Relaxed structures from a DFT study of O on C's site next to O on C's site in SiC (F-43m)

They can include metastable forms and reference structures, such as a clean host or a free molecule. Learned potentials proposed many of the starting structures, and made any amorphous part.

A periodic cell (C126O2Si128, charge +2), relaxed in DD-r2SCAN (15.3% exact exchange):
256
Lattice="-8.6886 8.6886 8.6886 8.6886 -8.6886 8.6886 8.6886 8.6886 -8.6886" pbc="T T T"
Si 8.661 6.82 -6.489
Si 6.535 6.538 -4.364
Si 10.835 6.54 -4.33
C 5.452 5.432 -3.28
C 9.772 5.434 -3.263
C 5.431 9.77 -3.26
C 3.272 11.929 -3.271
C 7.598 7.613 -3.247
Si 4.34 2.169 -2.168
Si 13.027 2.173 -2.174
Si 6.524 4.344 -2.184
Si 10.852 4.344 -2.173
Si 4.355 6.51 -2.183
Si 8.685 6.519 -2.169
Si 6.513 8.685 -2.164
Si 4.352 10.832 -2.181
O 3.41 13.93 -1.239
C 3.244 1.076 -1.073
C 5.432 3.255 -1.093
C 9.766 3.255 -1.091
C 14.103 3.271 -1.094
C 3.266 5.427 -1.095
C 7.603 5.426 -1.089
C 11.938 5.433 -1.091
C 5.435 7.591 -1.087
C 3.271 9.745 -1.1
C 1.13 11.903 -1.131
C 5.442 11.929 -1.101
C 1.039 16.268 -1.027
Si 13.025 0.01 0.001
Si 17.303 0.064 0.011
Si 2.164 2.18 0.008
Si 6.504 2.164 -0.002
Si 10.852 2.173 -0.003
Si 4.349 4.343 -0.003
Si 8.683 4.339 -0.002
Si 13.02 4.351 -0.003
Si 2.176 6.507 -0.005
Si 6.522 6.508 0.001
Si 10.856 6.517 -0.001
Si 4.354 8.663 -0.001
Si 2.192 10.8 -0.021
Si 6.533 10.841 0.006
Si 4.403 12.969 -0.009
Si 1.647 15.451 0.525
O 1.388 13.685 0.784
C 3.302 11.903 1.041
C 3.198 -1.109 1.132
C 11.947 -1.084 1.086
C 16.176 -0.971 1.089
C 1.069 1.097 1.102
C 5.406 1.067 1.083
C 9.769 1.084 1.084
C 14.081 1.129 1.084
C 7.596 3.25 1.085
C 3.259 3.26 1.086
C 11.928 3.27 1.083
C 1.087 5.428 1.084
C 5.437 5.426 1.089
C 9.769 5.43 1.085
C 3.263 7.591 1.086
C 7.609 7.594 1.088
C 1.094 9.758 1.077
C 5.447 9.75 1.082
C -1.046 11.947 1.077
Si 4.319 -2.175 2.174
Si 13.029 -2.169 2.175
Si 6.504 -0.005 2.168
Si 10.856 -0.004 2.168
Si 2.16 0.064 2.246
Si 15.137 0.066 2.192
Si -0.016 2.192 2.187
Si 4.348 2.184 2.175
Si 8.681 2.166 2.17
Si 13.009 2.193 2.169
Si 2.175 4.347 2.175
Si 6.523 4.342 2.177
Si 10.85 4.347 2.167
Si 0.001 6.511 2.17
Si 4.351 6.507 2.177
Si 8.693 6.513 2.174
Si -2.173 8.681 2.172
Si 2.177 8.669 2.171
Si 6.529 8.671 2.178
Si 0.007 10.831 2.165
Si 4.381 10.82 2.169
Si 2.252 12.915 2.159
Si -2.142 13.059 2.154
C 5.413 -1.095 3.25
C 3.262 9.768 3.248
C 1.094 11.947 3.218
C -3.232 11.958 3.245
C 3.201 14.114 3.214
C -1.015 14.171 3.186
C 9.772 -1.094 3.251
C 14.107 -1.075 3.262
C -1.104 1.112 3.276
C 3.271 1.122 3.282
C 7.595 1.079 3.256
C 11.944 1.084 3.254
C 1.086 3.267 3.265
C 5.437 3.262 3.263
C 9.772 3.255 3.262
C -1.088 5.429 3.26
C 3.265 5.428 3.266
C 7.615 5.429 3.272
C 11.941 5.429 3.26
C -3.264 7.597 3.265
C 1.086 7.596 3.26
C 5.437 7.594 3.265
C -1.084 9.767 3.255
C 7.604 9.768 3.265
C 5.421 11.943 3.251
C 1.082 -0.971 3.373
Si 6.506 -2.176 4.336
Si 10.859 -2.181 4.338
Si 4.343 0.005 4.349
Si 8.682 -0.017 4.331
Si 13.024 -0.003 4.347
Si 6.514 2.169 4.343
Si 10.854 2.153 4.327
Si 13.034 4.341 4.325
Si 0.002 4.35 4.349
Si -2.167 6.516 4.338
Si 2.175 6.513 4.348
Si 10.86 6.511 4.341
Si -0.001 8.681 4.344
Si 4.348 8.68 4.346
Si 2.178 10.849 4.34
Si -2.166 10.863 4.338
Si 6.517 10.858 4.346
Si -4.333 13.033 4.336
Si 4.327 13.023 4.338
Si 0.017 13.059 4.314
Si -0.021 0.066 4.412
Si -2.181 2.188 4.353
Si 2.172 2.198 4.367
Si 4.353 4.346 4.355
Si 8.692 4.335 4.351
Si 6.524 6.512 4.354
Si -4.343 8.681 4.356
Si 8.692 8.683 4.356
C 5.41 -3.258 5.413
C 9.771 -3.263 5.423
C 3.257 -1.082 5.429
C 7.595 -1.095 5.423
C 11.947 -1.097 5.425
C 5.433 1.086 5.434
C 9.778 1.061 5.413
C -1.085 3.265 5.437
C 3.266 3.271 5.446
C 7.609 3.255 5.439
C -3.26 5.417 5.431
C 1.087 5.432 5.437
C -1.094 7.597 5.436
C 3.259 7.601 5.431
C 7.61 7.594 5.447
C -3.261 9.771 5.433
C 1.083 9.774 5.421
C 5.426 9.775 5.427
C -5.424 11.943 5.428
C 3.247 11.945 5.423
C -1.074 11.958 5.403
C 1.088 1.129 5.467
C 5.447 5.43 5.45
C 9.805 5.43 5.469
C -5.446 7.563 5.474
Si 8.685 -6.505 6.512
Si 6.505 -4.343 6.507
Si 10.863 -4.345 6.511
Si 4.337 -2.17 6.515
Si 8.683 -2.181 6.509
Si 2.17 0.01 6.523
Si 6.514 -0.008 6.512
Si 10.861 -0.026 6.506
Si 8.691 2.131 6.479
Si 0.003 2.193 6.54
Si 4.345 2.173 6.522
Si -2.154 4.341 6.515
Si 6.522 4.335 6.533
Si 10.869 4.281 6.457
Si 2.175 4.351 6.528
Si -4.309 6.505 6.481
Si 0.003 6.516 6.52
Si 4.345 6.518 6.523
Si 8.686 6.514 6.541
Si -2.184 8.681 6.515
Si 2.171 8.688 6.515
Si 6.511 8.694 6.517
Si -0.005 10.862 6.505
Si -6.528 8.665 6.564
C 7.578 -7.566 7.589
C 9.774 -5.428 7.601
C 7.594 -3.26 7.595
C 1.086 -1.084 7.601
C 5.429 -1.088 7.601
C 9.774 -1.098 7.597
C -1.083 1.084 7.605
C 3.262 1.088 7.608
C 7.612 1.08 7.598
C 1.088 3.27 7.62
C 5.437 3.256 7.613
C -1.088 5.429 7.608
C 3.262 5.433 7.611
C -3.303 7.563 7.617
C 1.084 7.603 7.603
C 5.431 7.607 7.603
C -1.099 9.766 7.598
C 3.252 9.777 7.598
C 7.646 5.426 7.659
Si 8.701 4.226 8.608
Si 6.493 -6.49 8.688
Si 8.685 -4.342 8.685
Si 6.512 -2.176 8.685
Si 0.004 -0.004 8.692
Si 4.345 -0.001 8.689
Si 8.689 -0.019 8.683
Si 2.174 2.173 8.696
Si 6.52 2.161 8.682
Si 0.004 4.347 8.699
Si 4.345 4.344 8.696
Si -2.17 6.511 8.688
Si 2.173 6.517 8.692
Si 6.501 6.54 8.713
Si -4.392 8.665 8.7
Si -0.004 8.687 8.686
C -3.298 5.43 9.744
C 7.595 -5.421 9.774
C 5.423 -3.257 9.773
C 3.257 -1.085 9.776
C 7.6 -1.093 9.774
C 1.087 1.084 9.78
C 5.439 1.085 9.777
C -1.09 3.255 9.777
C 3.263 3.255 9.782
C 1.086 5.43 9.78
C 5.434 5.434 9.777
C -1.097 7.599 9.77
Si 6.511 -4.338 10.858
Si 4.34 -2.172 10.857
Si 2.174 -0.001 10.864
Si 0.002 2.166 10.867
Si 4.355 2.174 10.865
Si -2.179 4.335 10.856
Si 2.173 4.339 10.865
Si -0.003 6.513 10.856
C 5.423 -5.424 11.945
C -1.1 5.429 11.933
C 3.261 5.426 11.945
C 1.09 -1.09 11.957
C 3.262 1.078 11.959
C 1.086 3.25 11.953
Si 2.174 2.164 13.045
Si -0.005 4.342 13.026
C 1.089 1.067 14.143
C -1.091 3.262 14.111

A periodic cell (C126O2Si128, charge +4), relaxed in r2SCAN:
256
Lattice="-8.7133 8.7133 8.7133 8.7133 -8.7133 8.7133 8.7133 8.7133 -8.7133" pbc="T T T"
Si 8.557 6.688 -6.379
Si 8.717 4.363 -4.335
Si 10.887 6.532 -4.33
Si 6.507 6.554 -4.329
C 3.267 3.267 -3.267
C 7.627 3.272 -3.271
C 11.98 3.269 -3.267
C 5.444 5.443 -3.266
C 9.801 5.448 -3.262
C 3.265 7.624 -3.266
C 7.62 7.629 -3.262
C 5.44 9.809 -3.262
C 3.274 12.004 -3.245
Si 4.359 2.19 -2.181
Si 8.718 2.184 -2.178
Si 13.073 2.174 -2.173
Si 6.535 4.359 -2.173
Si 10.893 4.356 -2.167
Si 4.351 6.536 -2.173
Si 8.709 6.538 -2.164
Si 6.527 8.718 -2.167
Si 4.352 10.879 -2.174
C 3.265 1.087 -1.087
C 7.625 1.091 -1.087
C 11.981 1.089 -1.089
C 1.089 3.267 -1.089
C 5.445 3.267 -1.089
C 9.802 3.267 -1.087
C 3.267 5.445 -1.089
C 7.622 5.446 -1.087
C 1.088 7.623 -1.09
C 5.444 7.624 -1.087
C 3.266 9.802 -1.088
C 1.101 11.992 -1.076
C 1.101 16.287 -1.076
O 3.154 14.112 -0.976
Si 0.003 0.015 0.009
Si 4.353 0.015 -0.009
Si 8.719 0 0
Si 13.063 0 0.001
Si 2.178 2.193 0
Si 6.532 2.181 0
Si 10.891 2.177 0
Si 4.357 4.36 0.001
Si 8.711 4.356 0.001
Si 2.178 6.532 0
Si 6.534 6.534 0.004
Si 4.357 8.702 0.004
Si 2.178 10.856 0
O 1.201 14.113 0.977
C 11.979 -1.086 1.092
C 1.09 1.087 1.088
C 5.436 1.077 1.087
C 9.801 1.089 1.09
C 14.157 1.091 1.088
C -1.09 3.267 1.09
C 3.267 3.267 1.09
C 7.62 3.264 1.09
C 11.981 3.267 1.088
C 1.089 5.445 1.089
C 5.446 5.445 1.091
C 9.801 5.446 1.089
C -1.088 7.624 1.088
C 3.268 7.623 1.09
C 7.623 7.625 1.09
C 1.09 9.802 1.088
C 5.443 9.805 1.088
C -1.068 12.004 1.097
C 3.254 11.992 1.077
Si 4.371 -2.181 2.193
Si 8.717 -2.179 2.179
Si 13.056 -2.175 2.182
Si 2.169 0.015 2.175
Si 6.536 -0.002 2.177
Si 10.887 0.002 2.18
Si 15.219 0.027 2.198
Si -0.004 2.19 2.182
Si 4.353 2.181 2.176
Si 8.709 2.174 2.173
Si 13.064 2.184 2.178
Si 2.179 4.36 2.179
Si 6.532 4.354 2.177
Si 10.889 4.356 2.167
Si 0.004 6.536 2.174
Si 4.357 6.531 2.18
Si 8.713 6.534 2.174
Si 2.181 8.702 2.179
Si 6.539 8.707 2.183
Si 0.003 10.879 2.175
Si 4.378 10.867 2.201
Si 2.253 13.002 2.249
C 1.081 12.004 3.246
C 7.62 -3.266 3.265
C 11.979 -3.267 3.269
C 1.094 -1.093 3.266
C 5.442 -1.094 3.264
C 9.801 -1.088 3.268
C 14.153 -1.085 3.272
C -1.094 1.095 3.272
C 3.265 1.077 3.259
C 7.621 1.087 3.266
C 11.98 1.097 3.274
C -3.272 3.272 3.272
C 1.088 3.267 3.268
C 5.443 3.264 3.266
C 9.802 3.269 3.267
C -1.088 5.443 3.266
C 3.269 5.445 3.269
C 7.627 5.447 3.271
C 1.091 7.624 3.266
C 5.446 7.624 3.269
C -1.085 9.809 3.263
C 3.265 9.805 3.266
C -3.264 11.986 3.264
C -1.088 14.154 3.266
C 3.252 14.167 3.255
Si 6.526 2.172 4.349
Si 10.878 2.174 4.347
Si 8.702 4.345 4.34
Si -2.151 6.554 4.329
Si 0.01 8.718 4.349
Si 4.367 -4.368 4.374
Si 8.715 -4.359 4.359
Si 13.064 -4.355 4.356
Si 6.537 -2.18 4.36
Si 10.887 -2.18 4.358
Si -0.02 0.027 4.385
Si 4.355 -0.002 4.359
Si 8.708 -0.006 4.352
Si 13.059 0.004 4.365
Si -2.186 2.188 4.364
Si 2.177 2.181 4.354
Si 0.005 4.359 4.358
Si 4.354 4.354 4.355
Si 2.181 6.534 4.356
Si 6.532 6.533 4.354
Si 4.361 8.707 4.362
Si -2.172 10.901 4.35
Si 2.19 10.887 4.367
C 7.625 -5.449 5.448
C 5.442 -3.266 5.443
C 9.8 -3.268 5.445
C 3.264 -1.091 5.444
C 7.622 -1.089 5.445
C 1.09 1.091 5.448
C 5.443 1.087 5.444
C 9.804 1.091 5.448
C -1.094 3.272 5.45
C 3.267 3.264 5.443
C 7.624 3.268 5.446
C -3.27 5.441 5.448
C 1.09 5.446 5.445
C 5.448 5.447 5.449
C -1.084 7.629 5.442
C 3.268 7.625 5.446
C 7.627 7.62 5.45
C -3.264 9.808 5.442
C 1.089 9.811 5.44
C 5.448 9.8 5.448
C 9.817 5.453 5.459
Si -4.2 6.689 6.379
Si 8.715 -6.533 6.538
Si 6.537 -4.359 6.537
Si 10.89 -4.354 6.535
Si 4.356 -2.179 6.54
Si 8.711 -2.182 6.534
Si 2.177 0 6.542
Si 6.529 -0.006 6.53
Si 10.887 -0.011 6.535
Si 0 2.184 6.541
Si 4.351 2.174 6.531
Si 8.691 2.153 6.513
Si 6.517 4.345 6.524
Si 10.816 4.289 6.466
Si -2.158 4.363 6.54
Si 2.179 4.356 6.533
Si 0.013 6.538 6.532
Si 4.351 6.534 6.535
Si 8.698 6.532 6.521
Si -6.527 8.728 6.539
Si -2.15 8.741 6.516
Si 2.182 8.715 6.534
Si 6.533 8.711 6.537
C 5.448 -5.449 7.624
C 3.268 -3.267 7.625
C 7.622 -3.268 7.623
C 1.086 -1.086 7.626
C 5.446 -1.088 7.624
C -1.096 1.097 7.625
C 3.267 1.089 7.624
C 7.625 1.091 7.626
C -3.29 3.291 7.617
C 1.09 3.267 7.624
C 5.445 3.269 7.625
C -1.084 5.448 7.623
C 3.266 5.446 7.624
C 7.637 5.453 7.64
C -3.27 7.62 7.63
C 1.09 7.628 7.622
C 5.448 7.622 7.627
C 7.633 9.79 7.627
Si 8.643 4.289 8.638
Si 6.537 -6.533 8.714
Si 4.358 -4.358 8.713
Si 8.712 -4.354 8.713
Si 2.178 -2.177 8.714
Si 6.535 -2.18 8.71
Si -0.002 0.002 8.718
Si 4.357 0.002 8.709
Si 8.712 -0.011 8.71
Si -2.169 2.174 8.726
Si 2.178 2.177 8.714
Si 6.525 2.174 8.701
Si 0.011 4.356 8.716
Si 4.345 4.356 8.711
Si -2.152 6.532 8.71
Si 2.178 6.536 8.714
Si 6.508 6.532 8.717
Si -6.536 6.57 8.714
Si -4.288 4.289 8.789
C 5.447 -3.267 9.801
C 3.269 -1.086 9.802
C 1.088 1.089 9.804
C 5.452 1.097 9.803
C -1.089 3.269 9.803
C 3.266 3.267 9.803
C 1.089 5.446 9.804
C 5.44 5.448 9.804
C -3.281 5.453 9.788
C -5.459 7.574 9.79
C -1.092 7.622 9.8
C 7.625 7.62 9.798
Si 6.533 -4.355 10.887
Si 4.36 -2.175 10.878
Si 2.178 0 10.886
Si 6.542 0.004 10.881
Si 0.005 2.175 10.896
Si 4.356 2.184 10.887
Si -2.162 4.345 10.903
Si 2.177 4.356 10.894
Si 6.513 4.363 10.887
C 3.268 -3.265 11.976
C 1.092 -1.091 11.984
C 5.449 -1.085 11.976
C -1.088 1.087 11.984
C 3.265 1.091 11.98
C -3.268 3.268 11.981
C 1.088 3.264 11.984
Si 4.351 -4.35 13.049
Si 2.181 -2.181 13.044
Si 4.375 0.027 13.042
Si 0.001 -0.002 13.069
Si -2.171 2.172 13.078
Si 2.178 2.181 13.073
C 3.262 -1.093 14.161
C 1.091 1.077 14.169

A periodic cell (C126O2Si128, charge +2), relaxed in r2SCAN:
256
Lattice="-8.7133 8.7133 8.7133 8.7133 -8.7133 8.7133 8.7133 8.7133 -8.7133" pbc="T T T"
Si 8.686 6.837 -6.508
Si 6.554 6.557 -4.376
Si 10.867 6.558 -4.342
C 5.467 5.447 -3.29
C 9.8 5.449 -3.272
C 7.619 7.635 -3.257
C 5.446 9.798 -3.269
C 3.281 11.963 -3.28
Si 4.352 2.175 -2.175
Si 13.064 2.179 -2.18
Si 6.543 4.356 -2.19
Si 10.884 4.357 -2.179
Si 4.367 6.528 -2.189
Si 8.71 6.538 -2.176
Si 6.531 8.71 -2.17
Si 4.364 10.864 -2.187
O 3.417 13.973 -1.24
C 3.254 1.079 -1.076
C 5.447 3.264 -1.096
C 9.794 3.264 -1.094
C 14.143 3.28 -1.097
C 3.275 5.442 -1.098
C 7.625 5.441 -1.092
C 11.972 5.449 -1.094
C 5.451 7.613 -1.09
C 3.28 9.773 -1.102
C 1.132 11.937 -1.134
C 5.458 11.963 -1.103
C 1.042 16.316 -1.033
Si 13.063 0.01 0.001
Si 17.353 0.064 0.012
Si 2.17 2.186 0.008
Si 6.523 2.17 -0.002
Si 10.883 2.179 -0.003
Si 4.361 4.356 -0.003
Si 8.708 4.352 -0.002
Si 13.057 4.364 -0.003
Si 2.183 6.525 -0.005
Si 6.54 6.527 0.001
Si 10.887 6.536 -0.001
Si 4.367 8.688 0
Si 2.198 10.832 -0.02
Si 6.551 10.872 0.006
Si 4.416 13.006 -0.007
Si 1.655 15.501 0.523
O 1.386 13.726 0.792
C 3.311 11.937 1.045
C 3.21 -1.111 1.136
C 11.981 -1.088 1.089
C 16.222 -0.975 1.092
C 1.072 1.1 1.105
C 5.422 1.07 1.086
C 9.797 1.087 1.088
C 14.122 1.131 1.087
C 3.268 3.27 1.09
C 7.618 3.259 1.088
C 11.963 3.279 1.086
C 1.09 5.443 1.087
C 5.452 5.441 1.092
C 9.797 5.445 1.088
C 3.272 7.612 1.09
C 7.631 7.616 1.092
C 1.097 9.786 1.08
C 5.463 9.778 1.085
C -1.051 11.98 1.08
Si 4.332 -2.181 2.18
Si 13.066 -2.175 2.181
Si 6.523 -0.005 2.174
Si 10.887 -0.004 2.174
Si 15.181 0.065 2.198
Si -0.016 2.199 2.193
Si 4.36 2.19 2.181
Si 8.706 2.172 2.176
Si 13.046 2.199 2.175
Si 2.181 4.359 2.182
Si 6.541 4.355 2.183
Si 10.881 4.359 2.173
Si 0.001 6.53 2.176
Si 4.363 6.526 2.183
Si 8.718 6.532 2.181
Si -2.179 8.706 2.178
Si 2.184 8.694 2.178
Si 6.548 8.696 2.185
Si 0.007 10.863 2.171
Si 4.393 10.851 2.176
Si 2.259 12.951 2.169
Si -2.149 13.095 2.16
Si 2.166 0.064 2.251
C 1.097 11.98 3.228
C -1.018 14.21 3.196
C 3.211 14.155 3.225
C 5.428 -1.098 3.259
C 9.799 -1.097 3.26
C 14.148 -1.079 3.272
C -1.107 1.115 3.285
C 3.28 1.125 3.291
C 7.616 1.082 3.265
C 11.978 1.087 3.263
C 1.089 3.277 3.275
C 5.453 3.271 3.272
C 9.799 3.264 3.271
C -1.091 5.445 3.269
C 3.274 5.444 3.275
C 7.637 5.445 3.281
C 11.975 5.445 3.269
C -3.273 7.619 3.274
C 1.089 7.618 3.269
C 5.453 7.616 3.274
C -1.087 9.795 3.264
C 3.271 9.796 3.258
C 7.626 9.795 3.275
C -3.241 11.992 3.254
C 5.437 11.977 3.261
C 1.086 -0.975 3.382
Si 6.524 -2.182 4.349
Si 8.706 -0.018 4.343
Si 10.885 2.159 4.34
Si 13.071 4.354 4.338
Si -2.172 10.894 4.35
Si -4.346 13.07 4.348
Si 0.018 13.095 4.326
Si 10.89 -2.187 4.351
Si 4.356 0.005 4.362
Si 13.061 -0.003 4.36
Si -0.021 0.065 4.424
Si -2.188 2.194 4.365
Si 2.178 2.204 4.379
Si 6.532 2.175 4.355
Si 8.717 4.347 4.363
Si 0.002 4.363 4.362
Si 4.365 4.358 4.367
Si -2.173 6.535 4.35
Si 2.181 6.531 4.361
Si 6.542 6.531 4.367
Si 10.892 6.53 4.353
Si -4.355 8.707 4.367
Si -0.001 8.706 4.356
Si 4.361 8.705 4.358
Si 8.717 8.708 4.368
Si 2.185 10.88 4.353
Si 6.536 10.888 4.359
Si 4.34 13.06 4.351
C 5.426 -3.268 5.429
C 9.799 -3.272 5.439
C 3.266 -1.085 5.444
C 7.617 -1.098 5.438
C 11.981 -1.1 5.44
C 5.448 1.089 5.449
C 9.806 1.064 5.428
C -3.269 5.433 5.446
C 3.269 7.622 5.447
C -3.27 9.799 5.448
C 1.086 9.802 5.437
C 5.442 9.803 5.443
C -5.44 11.978 5.444
C -1.077 11.992 5.419
C 3.257 11.979 5.439
C 1.091 1.131 5.482
C -1.088 3.274 5.452
C 3.275 3.28 5.461
C 7.63 3.264 5.454
C 1.09 5.447 5.452
C 5.462 5.446 5.465
C 9.832 5.446 5.484
C -5.461 7.586 5.489
C -1.096 7.619 5.451
C 7.632 7.615 5.463
Si 8.71 -6.523 6.531
Si 6.524 -4.355 6.526
Si 10.894 -4.358 6.53
Si 4.349 -2.177 6.533
Si 8.708 -2.187 6.528
Si 2.176 0.01 6.542
Si 6.533 -0.008 6.53
Si 10.891 -0.026 6.524
Si 8.715 2.138 6.498
Si 4.357 2.179 6.54
Si 10.898 4.292 6.475
Si -2.16 4.354 6.534
Si 2.181 4.364 6.547
Si -4.32 6.526 6.498
Si 0.003 6.535 6.539
Si 4.358 6.537 6.542
Si -2.19 8.707 6.533
Si 2.178 8.712 6.534
Si 6.529 8.718 6.535
Si -0.005 10.893 6.524
Si 0.003 2.199 6.558
Si 6.54 4.347 6.551
Si 8.711 6.532 6.559
Si -6.546 8.691 6.581
C 7.6 -7.588 7.611
C 9.801 -5.444 7.623
C 7.616 -3.27 7.617
C 1.089 -1.088 7.623
C 5.444 -1.091 7.622
C 9.801 -1.101 7.619
C -1.086 1.087 7.627
C 3.271 1.091 7.63
C 7.633 1.082 7.62
C 1.091 3.279 7.642
C 5.452 3.266 7.634
C -1.091 5.445 7.629
C 3.272 5.449 7.632
C -3.311 7.586 7.638
C 1.088 7.625 7.625
C 5.447 7.628 7.625
C -1.102 9.794 7.619
C 3.261 9.805 7.62
C 7.666 5.441 7.68
Si 8.722 4.238 8.632
Si 6.512 -6.509 8.713
Si 8.709 -4.354 8.71
Si 6.53 -2.182 8.71
Si 0.004 -0.004 8.717
Si 4.357 -0.001 8.713
Si 8.713 -0.019 8.707
Si 2.18 2.179 8.721
Si 6.538 2.167 8.706
Si 0.004 4.359 8.724
Si 4.357 4.357 8.721
Si -2.176 6.53 8.713
Si 2.179 6.536 8.717
Si 6.519 6.558 8.738
Si -4.403 8.691 8.724
Si -0.004 8.712 8.71
C 7.616 -5.437 9.802
C 5.439 -3.266 9.801
C 3.266 -1.089 9.803
C 7.622 -1.096 9.802
C 1.09 1.087 9.808
C 5.454 1.088 9.805
C -1.093 3.264 9.805
C 3.272 3.264 9.81
C -3.306 5.446 9.773
C 1.089 5.445 9.808
C 5.449 5.449 9.804
C -1.1 7.62 9.798
Si 6.529 -4.351 10.889
Si 4.352 -2.179 10.888
Si 2.181 -0.001 10.895
Si 0.002 2.172 10.898
Si 4.367 2.18 10.896
Si -2.185 4.347 10.888
Si 2.18 4.352 10.896
Si -0.003 6.532 10.887
C 5.439 -5.439 11.979
C 1.093 -1.093 11.991
C 3.272 1.081 11.993
C 1.089 3.259 11.987
C -1.103 5.445 11.968
C 3.27 5.441 11.979
Si 2.18 2.17 13.081
Si -0.005 4.355 13.063
C 1.092 1.07 14.182
C -1.094 3.271 14.152
